Relaxed surfaces of Ti18S19 (Cm)

Miller indices refer to the conventional cell with roughly a = 8.6 Å, b = 3.3 Å, c = 39.9 Å, beta = 92.5°. A slab's termination, or an adsorbate's site, needn't be the most stable one. Unless it was free, the lattice is the bulk crystal's, which may come from another functional.

A (312) slab (95 S and 90 Ti atoms), relaxed in r2SCAN with the first 74 atoms held:
185
Lattice="6.5083 0 0 -2.8625 40.3039 0 0 0 25.3562" pbc="T T F"
S 2.416 2.681 10.718
S 4.894 0.492 10.759
S -1.99 38.682 10.82
S 1.363 30.085 10.948
S -1.099 32.234 10.919
S 2.946 34.382 10.89
S 0.48 36.532 10.857
S 2.242 23.64 11.033
S -0.22 25.788 11.005
S 3.826 27.937 10.976
S -0.925 15.046 11.147
S 3.121 17.195 11.119
S 0.658 19.343 11.09
S 4.704 21.492 11.062
Ti 0.857 0.896 11.165
S -0.04 8.6 11.24
S 4.002 10.749 11.206
S 1.538 12.898 11.176
Ti -1.126 34.69 11.242
Ti 2.918 36.84 11.211
Ti 0.454 38.992 11.181
S 2.432 6.447 11.279
Ti -0.247 28.243 11.327
Ti 3.799 30.392 11.299
Ti 1.336 32.54 11.27
S 4.923 4.411 11.357
Ti 3.094 19.649 11.44
Ti 0.631 21.798 11.412
Ti 4.677 23.946 11.384
Ti 2.215 26.095 11.355
Ti 3.972 13.204 11.525
Ti 1.51 15.353 11.497
Ti -0.952 17.501 11.469
Ti 0.795 4.468 11.608
Ti 4.859 6.753 11.62
Ti 2.388 8.902 11.581
Ti -0.073 11.054 11.555
S -0.038 2.375 12.847
S 2.44 0.186 12.888
S 2.064 38.376 12.949
S 2.955 31.927 13.048
S 0.492 34.076 13.019
S -1.974 36.226 12.986
S 3.834 25.482 13.134
S 1.372 27.63 13.105
S -1.091 29.779 13.077
S 0.667 16.888 13.247
S 4.713 19.037 13.219
S 2.25 21.185 13.19
S -0.212 23.334 13.162
Ti 4.912 0.59 13.294
S 1.548 10.442 13.335
S 5.592 12.591 13.305
S 3.129 14.74 13.276
Ti 0.464 36.533 13.34
Ti -2 38.686 13.31
S -0.022 6.141 13.408
S 4.014 8.293 13.368
Ti 1.345 30.085 13.427
Ti -1.118 32.234 13.399
Ti 2.928 34.384 13.371
S 2.469 4.105 13.485
Ti 4.686 21.491 13.541
Ti 2.223 23.64 13.512
Ti -0.239 25.788 13.484
Ti 3.807 27.937 13.456
Ti -0.944 15.046 13.626
Ti 3.102 17.195 13.598
Ti 0.64 19.343 13.569
Ti 4.849 4.162 13.736
Ti 2.405 6.447 13.749
Ti -0.066 8.595 13.71
Ti 3.981 10.748 13.683
Ti 1.518 12.897 13.654
S 1.477 5.357 7.951
S 4.386 3.088 8.218
S 0.802 0.782 8.648
S 1.376 32.552 8.745
S -1.085 34.712 8.715
S 2.959 36.858 8.68
S 0.506 39.036 8.654
S 2.255 26.11 8.831
S -0.207 28.256 8.803
S 3.839 30.409 8.775
S -0.911 17.517 8.945
S 3.134 19.663 8.917
S 0.672 21.813 8.888
S 4.718 23.96 8.86
S 4.946 6.745 9.05
S -0.024 11.061 9.033
S 4.019 13.224 9.002
S 1.552 15.364 8.974
Ti 6.065 4.578 9.125
S 2.479 8.959 9.056
Ti 3.161 1.147 9.156
Ti 1.278 34.922 9.239
Ti -1.198 37.093 9.202
Ti 2.901 39.248 9.169
Ti 2.152 28.484 9.325
Ti -0.309 30.628 9.298
Ti 3.733 32.785 9.267
Ti -1.016 19.891 9.44
Ti 3.032 22.035 9.412
Ti 0.568 24.186 9.383
Ti 4.615 26.332 9.355
Ti -0.126 13.436 9.526
Ti 3.907 15.599 9.496
Ti 1.45 17.736 9.469
Ti 3.062 4.656 9.599
Ti 0.84 7.049 9.552
Ti 4.835 9.143 9.584
Ti 2.332 11.32 9.552
S 3.62 40.158 14.984
S 4.04 2.085 15.104
S 0.497 31.613 15.139
S -1.962 33.762 15.12
S 2.076 35.898 15.079
S -0.38 38.071 15.051
S 1.377 25.176 15.231
S -1.087 27.322 15.199
S 2.961 29.47 15.176
S 4.719 16.587 15.344
S 2.255 18.733 15.314
S -0.206 20.881 15.288
S 3.838 23.028 15.257
S 1.553 8.014 15.443
S 5.594 10.14 15.419
S 3.138 12.298 15.401
S 0.67 14.438 15.37
Ti 2.486 0.253 15.527
S 4.033 5.85 15.497
Ti -1.991 36.216 15.524
Ti 2.073 38.352 15.473
Ti 1.351 27.636 15.64
Ti -1.104 29.784 15.61
Ti 2.934 31.926 15.582
Ti 0.484 34.07 15.554
S 0.084 3.876 15.684
Ti 2.233 21.197 15.725
Ti -0.231 23.343 15.697
Ti 3.818 25.491 15.668
Ti 5.572 12.61 15.837
Ti 3.108 14.756 15.811
Ti 0.649 16.902 15.781
Ti 4.694 19.049 15.755
Ti -0.029 6.16 15.912
Ti 3.971 8.33 15.872
Ti 1.518 10.47 15.867
Ti 2.456 3.842 15.963
S 1.539 1.64 17.323
S 1.219 39.82 17.274
Ti -2.732 40.163 17.302
S -0.345 35.629 17.419
Ti 2.14 35.846 17.414
S 3.647 37.699 17.362
Ti -0.449 38.123 17.388
S 2.977 27.039 17.544
Ti -1.083 27.332 17.53
S 0.506 29.164 17.526
Ti 2.938 29.507 17.51
S -1.944 31.333 17.485
Ti 0.51 31.605 17.469
S 2.089 33.426 17.475
Ti -2 33.813 17.456
Ti 2.258 18.753 17.645
S 3.851 20.591 17.635
Ti -0.22 20.917 17.619
S 1.393 22.745 17.601
Ti 3.84 23.046 17.588
S -1.075 24.881 17.579
Ti 1.362 25.211 17.564
Ti 5.592 10.165 17.749
Ti 3.096 12.349 17.732
S 4.73 14.162 17.71
Ti 0.674 14.458 17.702
S 2.264 16.297 17.693
Ti 4.699 16.63 17.676
S -0.191 18.452 17.657
Ti 3.893 5.801 17.828
S 5.539 7.683 17.807
Ti 1.467 8.128 17.757
S 3.144 9.885 17.772
S 0.665 12.006 17.756
S 1.577 5.762 17.918
S 4.14 3.668 18.068

A (11-6) slab (76 S and 72 Ti atoms), relaxed in r2SCAN with the first 62 atoms held:
148
Lattice="4.5894 0 0 0.4289 43.6103 0 0 0 25.765" pbc="T T F"
Ti 4.235 21.877 10.793
S 3.325 3.458 10.916
Ti 4.309 17.3 10.937
Ti 1.977 19.588 10.865
S 1.09 1.139 11.011
Ti 2.051 15.011 11.009
Ti 4.384 12.722 11.081
S 3.885 42.501 11.079
Ti 4.47 8.144 11.231
Ti 2.125 10.429 11.155
S 3.975 37.926 11.23
S 1.638 40.214 11.155
S 1.719 35.637 11.302
Ti 2.186 5.723 11.351
S 1.793 31.061 11.446
S 4.051 33.349 11.374
S 4.125 28.772 11.518
S 1.868 26.484 11.59
S 1.942 21.907 11.734
S 4.2 24.195 11.662
S 4.274 19.618 11.806
S 2.016 17.33 11.878
S 2.094 12.753 12.024
S 4.349 15.042 11.951
S 4.431 10.466 12.098
S 4.56 6.003 12.214
S 2.188 8.177 12.175
Ti 2.275 2.445 12.835
Ti 0.012 0.1 12.93
Ti 2.776 41.419 13.004
Ti 0.521 39.13 13.078
Ti 0.595 34.552 13.222
Ti 2.852 36.84 13.15
Ti 2.927 32.263 13.295
Ti 3.001 27.686 13.439
Ti 0.669 29.974 13.367
Ti 0.743 25.397 13.511
Ti 3.075 23.109 13.583
S 2.165 4.691 13.706
Ti 3.149 18.532 13.727
Ti 0.817 20.821 13.655
S 4.519 2.371 13.801
Ti 0.891 16.243 13.799
S 2.296 0.123 13.869
Ti 0.965 11.662 13.945
Ti 3.224 13.954 13.871
S 0.478 41.446 13.945
Ti 3.31 9.376 14.021
S 2.815 39.158 14.019
Ti 1.026 6.955 14.141
S 0.559 36.87 14.092
S 0.633 32.293 14.236
S 2.891 34.581 14.164
S 2.965 30.004 14.308
S 0.708 27.716 14.38
S 0.782 23.139 14.524
S 3.04 25.427 14.452
S 3.114 20.851 14.596
S 3.189 16.274 14.74
S 0.856 18.562 14.668
S 0.934 13.985 14.813
S 3.271 11.698 14.888
Ti 2.817 36.632 7.588
Ti 0.555 38.868 7.607
S 1.255 4.689 7.699
Ti 2.872 32.118 7.74
Ti 0.651 34.309 7.677
Ti 2.801 41.225 7.653
Ti 0.725 29.737 7.821
S 3.863 2.224 7.897
Ti 2.942 27.558 7.89
Ti 3.012 22.98 8.042
Ti 0.797 25.164 7.969
Ti 0.871 20.589 8.121
Ti 3.087 18.41 8.194
S 0.478 41.171 8.215
S 2.642 43.463 8.217
Ti 3.17 13.811 8.34
Ti 0.951 16.002 8.265
S 2.83 38.907 8.348
Ti 1.041 11.456 8.419
S 0.545 36.624 8.43
S 2.915 34.388 8.501
Ti 3.277 9.166 8.623
S 2.984 29.836 8.63
S 0.612 32.079 8.555
Ti 3.491 4.255 8.737
S 0.682 27.509 8.702
Ti 1.138 6.669 8.83
S 3.056 25.265 8.771
S 3.13 20.691 8.93
S 0.752 22.934 8.852
S 0.828 18.355 8.996
S 3.21 16.107 9.063
S 3.302 11.516 9.217
S 0.908 13.779 9.162
S 1.012 9.179 9.259
S 3.436 6.797 9.361
Ti 3.392 1.184 9.944
Ti 1.62 42.452 10.121
Ti 3.928 40.166 10.195
Ti 1.675 37.878 10.284
Ti 1.757 33.312 10.421
Ti 4.011 35.594 10.354
Ti 4.088 31.026 10.487
Ti 4.162 26.452 10.631
Ti 1.831 28.74 10.564
Ti 1.905 24.164 10.708
S 1.064 9.394 14.944
S 3.454 7.189 15.025
Ti 0.96 3.613 15.645
Ti 3.372 1.323 15.696
Ti 1.582 42.652 15.784
Ti 1.68 38.075 15.934
Ti 3.93 40.365 15.861
Ti 4.016 35.786 16.005
Ti 4.093 31.208 16.149
Ti 1.76 33.496 16.077
Ti 1.836 28.919 16.222
Ti 4.169 26.629 16.293
Ti 4.246 22.049 16.437
Ti 1.912 24.34 16.366
Ti 1.991 19.758 16.51
S 3.161 3.592 16.625
Ti 4.329 17.464 16.583
S 1.047 1.356 16.667
Ti 4.441 12.866 16.73
Ti 2.083 15.168 16.657
Ti 4.67 8.239 16.848
Ti 2.232 10.562 16.811
S 1.632 40.394 16.824
S 3.868 42.682 16.751
Ti 2.722 6.009 16.882
S 3.974 38.106 16.898
S 4.055 33.527 17.041
S 1.721 35.817 16.969
S 1.799 31.238 17.113
S 4.131 28.949 17.185
S 4.207 24.37 17.329
S 1.874 26.66 17.257
S 0.474 5.745 17.432
S 1.951 22.079 17.401
S 2.035 17.495 17.545
S 4.286 19.788 17.473
S 4.379 15.199 17.617
S 2.15 12.898 17.688
S 4.542 10.593 17.759
S 2.423 8.251 17.876

A (20-3) slab (57 S and 54 Ti atoms), relaxed in r2SCAN with the first 37 atoms held:
111
Lattice="3.2631 0 0 1.6315 41.3694 0 0 0 26.6836" pbc="T T F"
Ti 1.632 4.32 11.487
Ti 3.263 19.718 11.529
S 3.263 2.465 11.564
S 1.632 17.857 11.622
Ti 1.632 35.115 11.582
S 3.263 33.252 11.671
Ti 3.263 8.558 12.092
Ti 1.632 23.955 12.131
S 1.632 6.698 12.184
S 3.263 22.094 12.225
S 1.632 37.361 12.3
Ti 1.632 12.795 12.694
Ti 3.263 28.192 12.733
S 3.263 10.935 12.787
S 1.632 26.331 12.827
Ti 1.632 1.631 13.25
Ti 3.263 17.032 13.296
Ti 1.632 32.434 13.337
S 1.632 41.195 13.307
S 1.632 15.171 13.39
S 3.263 30.567 13.432
S 1.632 4.013 13.945
Ti 3.263 5.87 13.859
Ti 1.632 21.268 13.899
S 3.263 19.408 13.992
Ti 3.263 36.809 13.962
S 1.632 34.8 14.056
Ti 1.632 10.108 14.462
Ti 3.263 25.505 14.501
S 3.263 8.248 14.554
S 1.632 23.644 14.594
S 1.632 38.479 15.041
Ti 3.263 40.254 15.006
Ti 3.263 14.345 15.064
Ti 1.632 29.743 15.104
S 1.632 12.485 15.157
S 3.263 27.881 15.197
S 1.632 3.805 7.343
S 3.263 19.151 7.395
S 1.632 34.426 7.423
Ti 3.263 5.524 7.615
Ti 1.632 20.891 7.652
Ti 3.263 36.171 7.692
S 3.263 7.93 7.89
S 1.632 23.301 7.922
S 3.263 38.438 7.859
Ti 1.632 9.729 8.148
Ti 3.263 25.102 8.184
S 1.632 12.123 8.491
S 3.263 27.496 8.533
Ti 3.263 13.93 8.73
Ti 1.632 29.305 8.766
S 1.632 1.021 9.109
Ti 3.263 2.849 9.108
S 3.263 16.294 9.148
Ti 1.632 18.236 9.141
S 1.632 31.655 9.202
Ti 3.263 33.578 9.182
Ti 1.632 7.049 9.694
Ti 3.263 22.434 9.729
Ti 1.632 37.988 9.682
S 3.263 5.186 9.901
S 1.632 20.564 9.937
S 3.263 35.937 9.979
Ti 3.263 11.27 10.28
Ti 1.632 26.656 10.322
S 1.632 9.395 10.46
S 3.263 24.781 10.497
S 3.263 39.631 10.693
Ti 3.263 0.075 10.788
Ti 1.632 15.502 10.895
Ti 3.263 30.888 10.945
S 3.263 13.623 11.056
S 1.632 29.009 11.095
Ti 3.263 3.169 15.644
S 1.632 1.302 15.671
S 3.263 16.703 15.73
Ti 1.632 18.582 15.692
S 1.632 32.111 15.769
Ti 3.263 33.994 15.772
Ti 1.632 7.378 16.238
S 3.263 5.517 16.289
S 1.632 20.928 16.33
Ti 3.263 22.785 16.277
S 3.263 36.337 16.483
S 1.632 9.715 16.885
Ti 3.263 11.597 16.898
S 3.263 25.118 16.923
Ti 1.632 26.998 16.94
Ti 3.263 0.451 17.213
Ti 1.632 15.924 17.313
Ti 3.263 31.299 17.337
Ti 1.632 38.07 17.514
S 3.263 40.067 17.608
S 3.263 14.129 17.677
S 1.632 29.513 17.711
Ti 1.632 4.624 17.834
Ti 3.263 20.054 17.878
S 3.263 2.854 18.126
Ti 1.632 35.426 18.115
S 1.632 18.291 18.19
S 3.263 33.584 18.252
Ti 3.263 8.789 18.409
Ti 1.632 24.199 18.45
S 1.632 7.038 18.733
S 3.263 22.45 18.775
Ti 1.632 12.783 18.923
Ti 3.263 28.182 18.968
S 3.263 37.046 19.206
S 3.263 11.102 19.378
S 1.632 26.501 19.423

A (20-1) slab (57 S and 54 Ti atoms), relaxed in r2SCAN with the first 43 atoms held:
111
Lattice="3.2631 0 0 1.6315 39.9635 0 0 0 27.9746" pbc="T T F"
Ti 1.632 2.09 11.631
Ti 1.632 33.995 11.632
S 1.632 4.565 11.818
Ti 3.263 29.723 11.908
S 1.632 36.34 11.869
S 3.263 0.336 12.06
S 3.263 32.19 12.105
Ti 1.632 25.452 12.195
S 1.632 27.92 12.384
Ti 3.263 21.182 12.483
S 3.263 23.651 12.671
Ti 1.632 16.913 12.771
S 1.632 19.381 12.959
Ti 3.263 12.643 13.059
S 3.263 15.112 13.247
Ti 1.632 8.373 13.347
S 1.632 10.842 13.535
Ti 3.263 4.101 13.632
Ti 3.263 36.144 13.61
S 3.263 6.572 13.821
Ti 1.632 31.734 13.904
Ti 3.263 39.731 13.918
S 1.632 2.303 14.092
S 1.632 34.198 14.117
Ti 3.263 27.46 14.191
S 1.632 38.001 14.319
S 3.263 29.928 14.384
Ti 1.632 23.189 14.48
S 1.632 25.658 14.668
Ti 3.263 18.92 14.768
S 3.263 21.389 14.956
Ti 1.632 14.65 15.056
S 1.632 17.119 15.244
Ti 3.263 10.38 15.344
S 3.263 12.849 15.532
Ti 1.632 6.109 15.632
S 1.632 8.58 15.819
Ti 3.263 1.836 15.913
Ti 3.263 33.74 15.914
S 3.263 4.31 16.1
Ti 1.632 29.468 16.19
S 3.263 36.085 16.151
S 1.632 0.081 16.343
S 3.263 36.411 7.241
Ti 3.263 34.166 7.547
S 1.632 32.343 7.649
Ti 1.632 29.939 7.81
S 3.263 28.124 7.926
Ti 3.263 25.71 8.094
S 1.632 23.881 8.211
Ti 1.632 21.459 8.383
S 3.263 19.624 8.498
Ti 3.263 17.198 8.67
S 1.632 15.359 8.785
Ti 1.632 12.929 8.958
S 3.263 11.087 9.071
Ti 1.632 36.359 9.134
Ti 3.263 8.653 9.243
S 1.632 6.804 9.335
Ti 1.632 4.356 9.509
S 3.263 38.353 9.543
S 3.263 2.503 9.628
Ti 3.263 31.961 9.582
Ti 3.263 0.016 9.79
Ti 1.632 27.697 9.865
S 3.263 34.451 9.853
Ti 3.263 23.439 10.149
S 1.632 30.161 10.136
Ti 1.632 19.175 10.435
S 3.263 25.901 10.422
Ti 3.263 14.908 10.722
S 1.632 21.639 10.709
Ti 1.632 10.637 11.008
S 3.263 17.373 10.997
Ti 3.263 6.362 11.281
S 1.632 13.104 11.284
S 3.263 8.83 11.568
S 1.632 31.926 16.347
Ti 3.263 25.209 16.512
S 3.263 27.65 16.642
Ti 1.632 20.942 16.802
S 1.632 23.385 16.935
Ti 3.263 16.673 17.09
S 3.263 19.116 17.223
Ti 1.632 12.407 17.377
S 1.632 14.849 17.511
Ti 3.263 8.145 17.663
S 3.263 10.584 17.797
Ti 1.632 3.882 17.941
Ti 1.632 35.795 17.867
Ti 3.263 31.392 18.046
S 1.632 6.323 18.081
S 3.263 2.051 18.313
Ti 1.632 27.117 18.348
Ti 1.632 39.448 18.336
S 3.263 33.974 18.426
Ti 3.263 22.845 18.64
S 1.632 29.712 18.696
S 3.263 37.59 18.845
Ti 1.632 18.576 18.928
S 3.263 25.441 19.004
Ti 3.263 14.31 19.216
S 1.632 21.169 19.295
Ti 1.632 10.049 19.503
S 3.263 16.9 19.583
Ti 3.263 5.807 19.787
S 1.632 12.635 19.871
Ti 1.632 1.616 20.051
S 3.263 8.375 20.159
S 1.632 4.133 20.436
S 3.263 0.061 20.721

A (310) slab (95 S and 90 Ti atoms), relaxed in r2SCAN with the first 68 atoms held:
185
Lattice="6.5083 0 0 -1.2622 39.9188 0 0 0 25.3351" pbc="T T F"
Ti 2.961 24.897 10.677
S 1.616 3.415 10.842
Ti 1.552 5.772 10.854
S 5.451 20.289 10.876
Ti 5.424 22.764 10.934
S 2.811 37.278 10.952
Ti 2.796 39.819 11.027
Ti 3.996 3.498 11.085
S 1.405 18.156 11.134
Ti 1.378 20.631 11.192
S 5.281 35.144 11.218
Ti 5.254 37.625 11.278
S 3.867 16.023 11.391
Ti 3.84 18.498 11.449
S 1.239 33.01 11.48
Ti 1.211 35.488 11.537
S -0.178 13.89 11.649
Ti -0.206 16.365 11.707
S 3.702 30.877 11.738
Ti 3.675 33.354 11.797
S 2.284 11.756 11.907
Ti 2.256 14.231 11.964
S -0.344 28.744 11.996
Ti -0.371 31.219 12.054
S 4.748 9.623 12.166
Ti 4.718 12.098 12.221
S 2.118 26.611 12.253
Ti 2.091 29.086 12.312
S 0.707 7.489 12.428
S 3.163 1.549 12.541
Ti 0.673 9.964 12.479
S 4.581 24.478 12.511
Ti 4.554 26.953 12.569
S 3.179 5.354 12.697
Ti 3.135 7.826 12.736
S 0.535 22.344 12.768
Ti 0.507 24.819 12.826
S 4.379 39.296 12.815
S 5.67 3.337 12.991
Ti 5.606 5.694 13.003
S 2.997 20.211 13.026
Ti 2.97 22.686 13.084
S 0.357 37.201 13.101
Ti 1.542 3.421 13.235
Ti 0.342 39.741 13.176
S 5.459 18.078 13.283
Ti 5.432 20.553 13.341
S 2.827 35.067 13.367
Ti 2.8 37.547 13.427
S 1.413 15.945 13.54
Ti 1.386 18.42 13.599
S 5.293 32.933 13.629
Ti 5.265 35.41 13.687
S 3.876 13.812 13.798
Ti 3.848 16.287 13.856
S 1.248 30.799 13.887
Ti 1.221 33.276 13.946
S -0.17 11.679 14.056
Ti -0.198 14.154 14.113
S 3.71 28.666 14.145
Ti 3.683 31.142 14.203
S 2.294 9.545 14.315
Ti 2.264 12.02 14.37
S -0.336 26.533 14.403
Ti -0.363 29.009 14.461
S 4.761 7.412 14.577
Ti 4.728 9.886 14.629
S 2.127 24.4 14.66
S 4.656 13.929 7.235
S 2.023 30.922 7.324
S 0.668 11.83 7.55
S 0.627 1.625 7.615
S 4.543 28.817 7.64
S 3.162 9.774 7.806
Ti 4.246 16.184 7.844
Ti 0.546 14.183 7.883
S 0.527 26.764 7.898
Ti 1.626 33.181 7.935
Ti 4.423 31.17 7.973
S 5.641 7.628 8.067
Ti 3.006 12.196 8.062
S 2.993 24.608 8.174
Ti 0.369 29.189 8.152
S 1.643 5.541 8.342
Ti 5.523 10.024 8.334
S 5.466 22.528 8.425
Ti 2.897 26.997 8.426
S 4.172 3.547 8.485
S 2.691 39.468 8.529
Ti 1.498 7.928 8.568
S 1.422 20.397 8.68
Ti 5.342 24.938 8.671
Ti 3.972 5.846 8.831
S 3.876 18.342 8.836
S 5.289 37.45 8.76
Ti 1.327 22.789 8.938
S 1.223 35.344 8.905
Ti 4.993 39.891 9.001
Ti -0.065 3.245 9.063
S -0.174 16.148 9.147
Ti 3.779 20.732 9.174
S 3.707 33.148 9.234
Ti 1.186 37.749 9.26
Ti -0.255 18.578 9.397
S 2.251 13.946 9.534
Ti 3.599 35.587 9.478
Ti 2.254 16.373 9.599
S -0.379 30.937 9.623
Ti -0.371 33.361 9.685
S 4.711 11.792 9.771
Ti 4.702 14.278 9.785
S 2.079 28.779 9.86
Ti 2.074 31.265 9.873
S 0.685 9.673 10.038
Ti 0.652 12.16 10.046
S 4.559 26.67 10.137
Ti 4.529 29.152 10.137
S 3.152 7.566 10.309
Ti 3.122 10.034 10.3
S 0.51 24.541 10.387
Ti 0.492 27.018 10.395
S 5.611 1.629 10.542
S 5.62 5.406 10.576
Ti 5.599 7.89 10.561
S 2.972 22.419 10.659
S 0.276 39.425 10.697
S 0.773 5.245 14.815
Ti 2.098 26.893 14.788
S 0.629 1.532 14.931
S 4.586 22.265 14.885
Ti 0.696 7.751 14.95
Ti 4.564 24.753 15.035
S 1.93 39.225 14.973
S 3.301 3.215 15.109
S 0.543 20.144 15.117
Ti 3.201 5.618 15.21
S 4.412 37.114 15.206
Ti 0.511 22.627 15.293
Ti 5.652 3.434 15.355
S 3.026 18.019 15.374
Ti 4.422 39.569 15.427
Ti 2.985 20.489 15.536
S 0.385 34.988 15.464
Ti 0.355 37.449 15.613
S 5.465 15.861 15.702
Ti 5.45 18.38 15.76
S 2.832 32.84 15.794
Ti 2.806 35.349 15.848
S 1.353 13.704 15.993
Ti 1.438 16.238 16.038
S 5.227 30.684 16.08
Ti 5.305 33.215 16.129
Ti 3.79 14.18 16.206
Ti 1.158 31.152 16.294
S 3.887 11.666 16.365
Ti -0.181 11.906 16.374
S 1.236 28.646 16.473
Ti 3.682 28.897 16.464
S -0.127 9.497 16.643
Ti 2.304 9.839 16.618
S 3.721 26.471 16.743
Ti -0.339 26.794 16.719
S 2.379 7.401 16.922
Ti 4.813 7.681 16.865
S -0.342 24.346 17.012
Ti 2.092 24.677 16.968
Ti 0.898 5.523 17.148
S 4.94 5.214 17.167
Ti 4.591 22.506 17.207
S 2.138 22.223 17.261
S -0.516 39.077 17.292
Ti 2.044 39.364 17.306
Ti 3.381 3.421 17.384
Ti 0.489 20.437 17.416
S 4.612 1.377 17.503
S 4.563 20.035 17.486
Ti 4.262 37.465 17.505
S 1.863 36.909 17.585
S 0.618 18.059 17.712
Ti 2.986 18.151 17.68
Ti 0.314 35.046 17.779
S 4.48 35.043 17.819
S 3.069 15.785 17.882
S 0.435 32.715 17.992
S 1.539 3.907 18.642

A (31-1) slab (95 S and 90 Ti atoms), relaxed in r2SCAN with the first 98 atoms held:
185
Lattice="6.5083 0 0 2.7921 39.8992 0 0 0 28.8193" pbc="T T F"
Ti 1.604 0.054 11.588
S 2.127 24.676 11.746
Ti 2.1 27.151 11.671
S 4.411 37.413 11.651
S 6.339 11.941 11.828
Ti 6.311 14.415 11.752
Ti 4.562 25.035 12.043
S 6.881 35.296 12.031
Ti 6.855 37.776 11.957
Ti 2.264 12.299 12.124
S 4.589 22.56 12.118
S 2.294 9.824 12.202
Ti 2.811 35.656 12.332
Ti 7.024 22.918 12.415
S 2.839 33.179 12.408
Ti 4.728 10.182 12.497
S 7.051 20.444 12.49
S 4.761 7.708 12.579
Ti 5.275 33.539 12.706
Ti 2.978 20.802 12.787
S 5.302 31.063 12.78
Ti 0.681 8.061 12.868
S 3.005 18.328 12.862
S 0.709 1.783 13.012
S 0.725 5.59 12.962
Ti 7.737 31.422 13.078
Ti 3.152 5.946 13.25
S 5.468 16.212 13.234
Ti 5.44 18.686 13.159
S 7.765 28.947 13.153
S 3.216 3.592 13.365
Ti 3.692 29.306 13.45
S 5.979 39.528 13.402
Ti 1.394 16.57 13.531
S 3.719 26.831 13.525
Ti 5.596 3.689 13.603
S 1.422 14.095 13.606
Ti 5.658 0.093 13.739
Ti 6.154 27.189 13.822
S 8.465 37.451 13.801
Ti 3.857 14.454 13.903
S 6.181 24.715 13.897
S 3.885 11.979 13.979
Ti 4.401 37.815 14.107
Ti 2.108 25.073 14.193
S 4.427 35.334 14.182
Ti 6.319 12.337 14.274
S 2.135 22.598 14.269
S 6.349 9.863 14.353
Ti 6.865 35.695 14.482
Ti 2.274 10.22 14.647
S 4.597 20.482 14.641
Ti 4.57 22.957 14.565
S 6.893 33.218 14.558
S 2.307 7.747 14.729
Ti 7.032 20.841 14.937
S 2.848 31.101 14.931
Ti 2.821 33.578 14.856
Ti 4.735 8.1 15.018
S 7.06 18.366 15.012
S 4.779 5.629 15.112
S 4.763 1.821 15.162
Ti 5.283 31.46 15.228
Ti 2.986 18.724 15.309
S 5.311 28.985 15.303
Ti 0.698 5.985 15.4
S 3.014 16.25 15.384
S 0.762 3.631 15.515
Ti 7.746 29.344 15.6
S 3.525 39.566 15.553
Ti 5.449 16.608 15.681
S 7.773 26.869 15.675
Ti 3.142 3.727 15.754
S 5.476 14.134 15.756
Ti 3.204 0.131 15.889
S 3.727 24.753 16.047
Ti 3.7 27.227 15.972
S 6.011 37.489 15.951
S 1.431 12.018 16.129
Ti 1.403 14.492 16.053
Ti 6.162 25.111 16.344
S 8.481 35.373 16.332
Ti 8.455 37.853 16.258
Ti 3.865 12.375 16.425
S 6.189 22.637 16.419
S 3.895 9.901 16.503
Ti 4.411 35.733 16.632
Ti 2.116 22.995 16.716
S 4.439 33.256 16.708
Ti 6.328 10.258 16.798
S 2.143 20.521 16.791
S 6.361 7.785 16.88
Ti 6.875 33.616 17.006
Ti 4.578 20.879 17.088
S 6.902 31.14 17.081
Ti 2.281 8.138 17.169
S 4.606 18.404 17.163
S 2.325 5.667 17.263
S 2.6 37.086 7.249
S 5.259 34.986 7.69
Ti 4.861 37.311 7.951
S 7.752 33.023 8.057
Ti 7.61 35.444 8.176
S 3.71 30.925 8.436
Ti 3.583 33.329 8.583
S 6.182 28.837 8.797
Ti 6.064 31.254 8.926
S 4.268 39.427 8.889
S 2.14 26.738 9.183
Ti 8.537 29.15 9.304
S 4.602 24.635 9.55
S 6.785 37.33 9.476
Ti 4.497 27.052 9.668
Ti 2.734 37.639 9.722
Ti 6.473 39.731 9.799
S 7.065 22.524 9.922
S 2.763 35.187 9.923
Ti 6.957 24.943 10.037
Ti 5.203 35.548 10.161
S 3.022 20.415 10.291
S 5.27 33.082 10.295
S 2.845 1.909 10.446
Ti 2.914 22.835 10.402
Ti 7.702 33.457 10.541
S 5.486 18.3 10.663
S 7.74 30.987 10.656
S 5.902 3.539 10.788
S 3.007 5.504 10.772
Ti 5.381 20.718 10.776
Ti 3.675 31.351 10.906
S 1.458 16.203 11.009
S 3.7 28.88 11.031
Ti 1.338 18.618 11.138
S 8.427 39.506 11.198
Ti 6.145 29.25 11.271
Ti 5.269 5.639 11.362
S 3.934 14.091 11.368
S 6.163 26.773 11.402
Ti 1.653 3.535 11.533
Ti 3.811 16.503 11.509
Ti 6.295 1.475 17.097
Ti 2.822 31.509 17.217
S 2.211 1.873 17.41
Ti 4.787 6.016 17.549
S 7.071 16.296 17.501
Ti 7.041 18.787 17.518
S 4.829 3.572 17.603
S 2.86 29.073 17.636
Ti 5.309 29.366 17.586
S 7.588 39.553 17.735
Ti 0.724 3.88 17.947
S 3.026 14.182 17.862
Ti 2.996 16.676 17.886
S 5.32 26.939 17.987
Ti 7.758 27.264 17.957
S 5.507 12.09 18.238
Ti 5.461 14.57 18.254
Ti 3.712 25.141 18.329
S 7.78 24.835 18.362
S 1.46 9.96 18.584
Ti 1.421 12.467 18.607
S 3.735 22.718 18.726
Ti 6.174 23.033 18.704
S 3.959 7.84 19.006
Ti 3.901 10.35 18.988
S 6.191 20.618 19.117
Ti 2.12 20.935 19.075
Ti 6.411 8.238 19.348
S 6.412 5.722 19.484
S 2.158 18.513 19.497
Ti 4.602 18.812 19.45
S 6.477 2.174 19.603
Ti 2.358 6.162 19.685
Ti 7.047 16.729 19.795
Ti 4.96 3.924 19.857
S 4.62 16.4 19.875
S 7.097 14.305 20.219
Ti 3.033 14.593 20.156
Ti 5.468 12.545 20.526
S 3.056 12.192 20.589
Ti 1.585 10.302 20.897
S 3.027 4.407 21.01
S 5.612 10.128 20.955
Ti 3.759 8.657 21.22
S 1.512 7.889 21.291
